Relaxed structures from a DFT study of the Σ33 (714)[11-2] symmetric tilt grain boundary in bcc Mo

They can include metastable forms and reference structures, such as a clean host or a free molecule. Learned potentials proposed many of the starting structures, and made any amorphous part.

One form of the boundary (Mo66), relaxed in r2SCAN:
66
Lattice="7.7178 0 0 0 5.225 0 0 0 26.2027" pbc="T T T"
Mo 5.785 3.198 0.064
Mo 7.077 0.827 0.474
Mo 0.646 3.685 0.835
Mo 1.929 1.306 1.233
Mo 3.213 4.152 1.632
Mo 4.5 1.785 1.993
Mo 5.791 4.639 2.403
Mo 7.07 2.264 2.781
Mo 0.636 5.111 3.178
Mo 1.923 2.732 3.555
Mo 3.221 0.335 3.94
Mo 4.515 3.223 4.354
Mo 5.767 0.863 4.708
Mo 7.081 3.694 5.097
Mo 0.638 1.339 5.486
Mo 1.925 4.104 5.927
Mo 3.197 1.675 6.127
Mo 4.502 4.667 6.757
Mo 5.827 2.447 7.136
Mo 7.113 0.036 7.225
Mo 3.254 2.649 8.344
Mo 1.968 5.06 8.432
Mo 0.643 2.055 8.811
Mo 7.056 4.288 9.441
Mo 5.783 1.491 9.641
Mo 4.497 3.951 10.082
Mo 3.222 1.081 10.472
Mo 1.908 3.475 10.86
Mo 0.656 0.611 11.214
Mo 7.08 2.948 11.628
Mo 5.782 0.119 12.013
Mo 4.495 2.499 12.39
Mo 3.211 4.876 12.787
Mo 1.932 2.027 13.166
Mo 0.641 4.398 13.575
Mo 7.072 1.54 13.936
Mo 5.788 3.919 14.335
Mo 4.505 1.073 14.733
Mo 3.218 3.439 15.094
Mo 1.926 0.586 15.504
Mo 0.648 2.961 15.882
Mo 7.081 0.114 16.279
Mo 5.795 2.493 16.657
Mo 4.497 4.89 17.042
Mo 3.203 2.002 17.455
Mo 1.951 4.362 17.809
Mo 0.637 1.531 18.198
Mo 7.08 3.886 18.588
Mo 5.793 1.121 19.029
Mo 4.521 3.55 19.229
Mo 3.216 0.558 19.858
Mo 1.89 2.778 20.238
Mo 0.605 5.189 20.326
Mo 4.464 2.576 21.445
Mo 5.749 0.165 21.533
Mo 7.075 3.17 21.913
Mo 0.662 0.937 22.542
Mo 1.934 3.734 22.742
Mo 3.221 1.274 23.183
Mo 4.496 4.144 23.573
Mo 5.81 1.75 23.962
Mo 7.062 4.614 24.316
Mo 0.638 2.277 24.729
Mo 1.936 5.105 25.114
Mo 3.222 2.726 25.492
Mo 4.507 0.349 25.889

One form of the boundary (Mo66), relaxed in r2SCAN:
66
Lattice="7.7178 0 0 0 5.225 0 0 0 26.1068" pbc="T T T"
Mo 4.906 4.923 0.005
Mo 6.188 2.548 0.39
Mo 7.479 0.173 0.774
Mo 1.049 3.042 1.16
Mo 2.328 0.654 1.541
Mo 3.629 3.507 1.95
Mo 4.895 1.123 2.339
Mo 6.188 3.953 2.715
Mo 7.458 1.55 3.053
Mo 1.057 4.496 3.536
Mo 2.35 2.151 3.815
Mo 3.664 5.039 4.241
Mo 4.821 2.498 4.799
Mo 6.178 0.074 5.05
Mo 7.471 2.835 5.194
Mo 2.654 3.72 6.105
Mo 1.695 1.293 6.237
Mo 0.326 4.197 7.106
Mo 6.674 1.352 7.283
Mo 5.382 3.684 7.481
Mo 4.076 0.774 7.781
Mo 2.814 3.085 8.5
Mo 1.563 0.322 8.851
Mo 0.224 2.663 9.234
Mo 6.619 5.065 9.574
Mo 5.368 2.207 9.919
Mo 4.113 4.589 10.318
Mo 2.83 1.71 10.729
Mo 1.514 4.101 11.139
Mo 0.224 1.246 11.523
Mo 6.661 3.628 11.881
Mo 5.379 0.781 12.284
Mo 4.098 3.157 12.659
Mo 2.811 0.302 13.058
Mo 1.53 2.677 13.443
Mo 0.239 5.052 13.828
Mo 6.668 2.183 14.213
Mo 5.39 4.571 14.595
Mo 4.088 1.718 15.003
Mo 2.823 4.102 15.392
Mo 1.53 1.272 15.769
Mo 0.26 3.675 16.107
Mo 6.66 0.729 16.589
Mo 5.367 3.074 16.868
Mo 4.054 0.186 17.294
Mo 2.897 2.727 17.852
Mo 1.54 5.151 18.103
Mo 0.247 2.39 18.248
Mo 5.064 1.505 19.159
Mo 6.023 3.932 19.291
Mo 7.391 1.028 20.16
Mo 1.043 3.873 20.337
Mo 2.336 1.541 20.535
Mo 3.642 4.451 20.835
Mo 4.903 2.14 21.553
Mo 6.155 4.903 21.904
Mo 7.494 2.562 22.287
Mo 1.099 0.16 22.628
Mo 2.35 3.018 22.973
Mo 3.605 0.636 23.371
Mo 4.888 3.514 23.782
Mo 6.203 1.124 24.192
Mo 7.493 3.979 24.576
Mo 1.056 1.597 24.934
Mo 2.339 4.444 25.338
Mo 3.62 2.068 25.713

One form of the boundary (Mo66), relaxed in r2SCAN:
66
Lattice="7.7178 0 0 0 5.225 0 0 0 26.1485" pbc="T T T"
Mo 5.698 4.016 0.037
Mo 6.986 1.64 0.412
Mo 0.555 4.5 0.803
Mo 1.84 2.121 1.206
Mo 3.116 4.974 1.571
Mo 4.405 2.59 1.966
Mo 5.689 0.216 2.34
Mo 7 3.017 2.716
Mo 0.562 0.709 3.142
Mo 1.828 3.592 3.541
Mo 3.112 1.201 3.891
Mo 4.427 4.072 4.221
Mo 5.757 1.533 4.724
Mo 6.997 4.307 4.864
Mo 1.987 0.024 5.996
Mo 3.316 2.759 5.995
Mo 0.723 2.48 6.338
Mo 7.181 5.145 7.098
Mo 5.908 2.334 7.222
Mo 4.583 4.591 7.608
Mo 3.284 1.61 8.157
Mo 2.007 4.027 8.422
Mo 0.737 1.228 8.853
Mo 7.176 3.588 9.239
Mo 5.853 0.763 9.628
Mo 4.593 3.137 9.981
Mo 3.305 0.256 10.395
Mo 2.02 2.639 10.777
Mo 0.725 5.012 11.164
Mo 7.158 2.161 11.551
Mo 5.88 4.535 11.937
Mo 4.593 1.69 12.348
Mo 3.307 4.059 12.702
Mo 2.02 1.209 13.112
Mo 0.731 3.585 13.487
Mo 7.163 0.725 13.878
Mo 5.878 3.104 14.28
Mo 4.602 0.251 14.645
Mo 3.313 2.635 15.04
Mo 2.029 5.009 15.414
Mo 0.718 2.208 15.79
Mo 7.155 4.516 16.216
Mo 5.89 1.633 16.616
Mo 4.606 4.024 16.965
Mo 3.291 1.153 17.295
Mo 1.961 3.692 17.798
Mo 0.72 0.918 17.939
Mo 4.402 2.466 19.07
Mo 5.73 5.201 19.07
Mo 6.995 2.745 19.412
Mo 0.537 0.08 20.172
Mo 1.81 2.891 20.296
Mo 3.134 0.634 20.682
Mo 4.433 3.615 21.232
Mo 5.71 1.198 21.496
Mo 6.981 3.997 21.927
Mo 0.541 1.637 22.313
Mo 1.865 4.462 22.702
Mo 3.124 2.088 23.055
Mo 4.413 4.969 23.469
Mo 5.698 2.586 23.852
Mo 6.992 0.213 24.239
Mo 0.56 3.064 24.625
Mo 1.838 0.69 25.011
Mo 3.125 3.535 25.422
Mo 4.411 1.166 25.776

One form of the boundary (Mo130), relaxed in r2SCAN:
130
Lattice="7.7178 5.225 0 -7.7178 5.225 0 0 0 25.781" pbc="T T T"
Mo -0.753 1.019 0.32
Mo -0.774 6.264 0.291
Mo 0.522 3.878 0.668
Mo 0.526 9.108 0.685
Mo 1.826 1.5 1.083
Mo 1.808 6.739 1.057
Mo 3.109 4.339 1.446
Mo -4.613 4.368 1.484
Mo 4.393 7.215 1.831
Mo -3.338 7.207 1.869
Mo -2.062 4.845 2.248
Mo 5.67 4.823 2.241
Mo -0.763 2.445 2.611
Mo -0.802 7.69 2.609
Mo -7.18 5.312 3.016
Mo 0.506 5.305 2.971
Mo 1.833 2.917 3.36
Mo 1.82 8.172 3.367
Mo 3.107 5.734 3.674
Mo -4.582 5.77 3.901
Mo -3.317 3.417 4.189
Mo 4.346 3.416 4.321
Mo -2.112 6.317 4.624
Mo 5.666 6.279 4.557
Mo -0.766 3.874 4.851
Mo -0.767 9.128 4.883
Mo 0.551 6.76 5.184
Mo 0.702 1.624 5.289
Mo 1.915 4.139 5.713
Mo -5.813 4.198 5.736
Mo 3.099 6.887 5.827
Mo -1.859 2.63 6.93
Mo -3.166 5.006 6.921
Mo -0.452 5.331 6.919
Mo 7.25 5.428 6.92
Mo -1.763 7.834 6.976
Mo 4.632 4.993 7.21
Mo -4.377 7.438 7.353
Mo 3.36 7.673 8.042
Mo 2.129 4.814 8.14
Mo -5.674 4.818 8.22
Mo 0.787 1.922 8.438
Mo 0.776 7.093 8.524
Mo -0.565 4.138 9.045
Mo -0.549 9.361 9.027
Mo -1.831 1.317 9.335
Mo -1.861 6.554 9.269
Mo 4.593 3.701 9.62
Mo -3.1 3.767 9.747
Mo -4.378 6.133 10.021
Mo 3.354 6.084 10.123
Mo 2.066 3.247 10.404
Mo 2.019 8.501 10.533
Mo 0.759 5.648 10.852
Mo -6.969 5.651 10.873
Mo -0.518 2.765 11.255
Mo -0.544 7.991 11.26
Mo 5.903 5.148 11.647
Mo -1.825 5.158 11.641
Mo -3.097 2.293 12.037
Mo -3.109 7.525 12.002
Mo -4.4 4.682 12.413
Mo 3.33 4.66 12.408
Mo 2.058 1.824 12.779
Mo 2.046 7.041 12.807
Mo 0.774 4.186 13.181
Mo 0.753 9.43 13.211
Mo -0.526 1.342 13.576
Mo -0.522 6.572 13.558
Mo -1.808 3.711 13.947
Mo -1.826 8.95 13.973
Mo -3.109 6.111 14.337
Mo 4.613 6.082 14.375
Mo -4.393 3.235 14.722
Mo 3.338 3.243 14.759
Mo -5.67 5.627 15.132
Mo 2.062 5.605 15.139
Mo 0.802 2.76 15.499
Mo 0.763 8.005 15.501
Mo -0.506 5.145 15.861
Mo 7.18 5.138 15.907
Mo -1.82 2.278 16.257
Mo -1.833 7.533 16.25
Mo -3.107 4.716 16.564
Mo 4.582 4.68 16.791
Mo 3.317 7.033 17.079
Mo -4.346 7.034 17.211
Mo -5.666 4.171 17.448
Mo 2.112 4.133 17.515
Mo 0.766 6.576 17.741
Mo 0.767 1.322 17.774
Mo -0.551 3.69 18.075
Mo -0.702 8.826 18.18
Mo -1.915 6.311 18.603
Mo 5.813 6.252 18.627
Mo -3.099 3.563 18.718
Mo -7.25 5.022 19.81
Mo 0.452 5.119 19.809
Mo 3.166 5.444 19.811
Mo 1.859 7.82 19.82
Mo 1.763 2.616 19.866
Mo -4.632 5.457 20.101
Mo 4.377 3.012 20.243
Mo -3.36 2.777 20.933
Mo -2.129 5.636 21.03
Mo 5.674 5.632 21.111
Mo -0.787 8.528 21.329
Mo -0.776 3.357 21.414
Mo 0.549 1.089 21.917
Mo 0.565 6.312 21.936
Mo 1.861 3.896 22.159
Mo 1.831 9.133 22.225
Mo -4.593 6.749 22.511
Mo 3.1 6.682 22.637
Mo 4.378 4.317 22.912
Mo -3.354 4.366 23.014
Mo -2.066 7.203 23.295
Mo -2.019 1.949 23.423
Mo -0.759 4.802 23.742
Mo 6.969 4.799 23.763
Mo 0.518 7.685 24.146
Mo 0.544 2.459 24.15
Mo -5.903 5.302 24.538
Mo 1.825 5.292 24.531
Mo 3.109 2.925 24.893
Mo 3.097 8.157 24.928
Mo -3.33 5.79 25.298
Mo 4.4 5.767 25.303
Mo -2.046 3.409 25.698
Mo -2.058 8.626 25.669

The cleaved cell (Mo66), relaxed in r2SCAN:
66
Lattice="7.7178 0 0 0 5.225 0 0 0 39.2027" pbc="T T F"
Mo 3.082 2.534 7.068
Mo 1.922 4.821 7.387
Mo 0.68 2.018 7.715
Mo 7.146 4.369 8.076
Mo 5.83 1.547 8.454
Mo 4.505 3.924 8.753
Mo 3.239 1.081 9.137
Mo 1.928 3.474 9.598
Mo 0.654 0.611 9.956
Mo 7.061 2.986 10.324
Mo 5.785 0.14 10.698
Mo 4.498 2.525 11.106
Mo 3.226 4.889 11.513
Mo 1.936 2.032 11.891
Mo 0.641 4.403 12.295
Mo 7.072 1.55 12.653
Mo 5.796 3.928 13.05
Mo 4.517 1.083 13.444
Mo 3.223 3.455 13.816
Mo 1.931 0.608 14.219
Mo 0.657 2.982 14.605
Mo 7.088 0.136 14.997
Mo 5.802 2.515 15.366
Mo 4.499 4.908 15.755
Mo 3.209 2.019 16.17
Mo 1.955 4.379 16.527
Mo 0.638 1.548 16.913
Mo 7.08 3.903 17.305
Mo 5.794 1.14 17.746
Mo 4.522 3.565 17.943
Mo 3.221 0.584 18.567
Mo 1.888 2.806 18.95
Mo 0.61 5.212 19.038
Mo 4.469 2.599 20.165
Mo 5.747 0.193 20.253
Mo 7.08 3.196 20.635
Mo 0.664 0.953 21.26
Mo 1.935 3.752 21.456
Mo 3.221 1.291 21.897
Mo 4.497 4.161 22.29
Mo 5.814 1.767 22.675
Mo 7.068 4.632 23.033
Mo 0.64 2.296 23.447
Mo 1.943 5.128 23.837
Mo 3.229 2.749 24.205
Mo 4.516 0.37 24.598
Mo 5.79 3.221 24.984
Mo 7.082 0.843 25.386
Mo 0.658 3.696 25.759
Mo 1.937 1.315 26.153
Mo 3.213 4.162 26.55
Mo 4.5 1.79 26.907
Mo 5.795 4.644 27.311
Mo 7.085 2.276 27.689
Mo 0.639 5.137 28.097
Mo 1.926 2.752 28.505
Mo 3.202 0.373 28.879
Mo 4.513 3.223 29.246
Mo 5.787 0.861 29.605
Mo 7.098 3.694 30.065
Mo 0.646 1.311 30.449
Mo 1.971 4.159 30.749
Mo 3.287 1.756 31.127
Mo 4.538 4.63 31.487
Mo 5.781 2.208 31.815
Mo 6.941 5.146 32.135
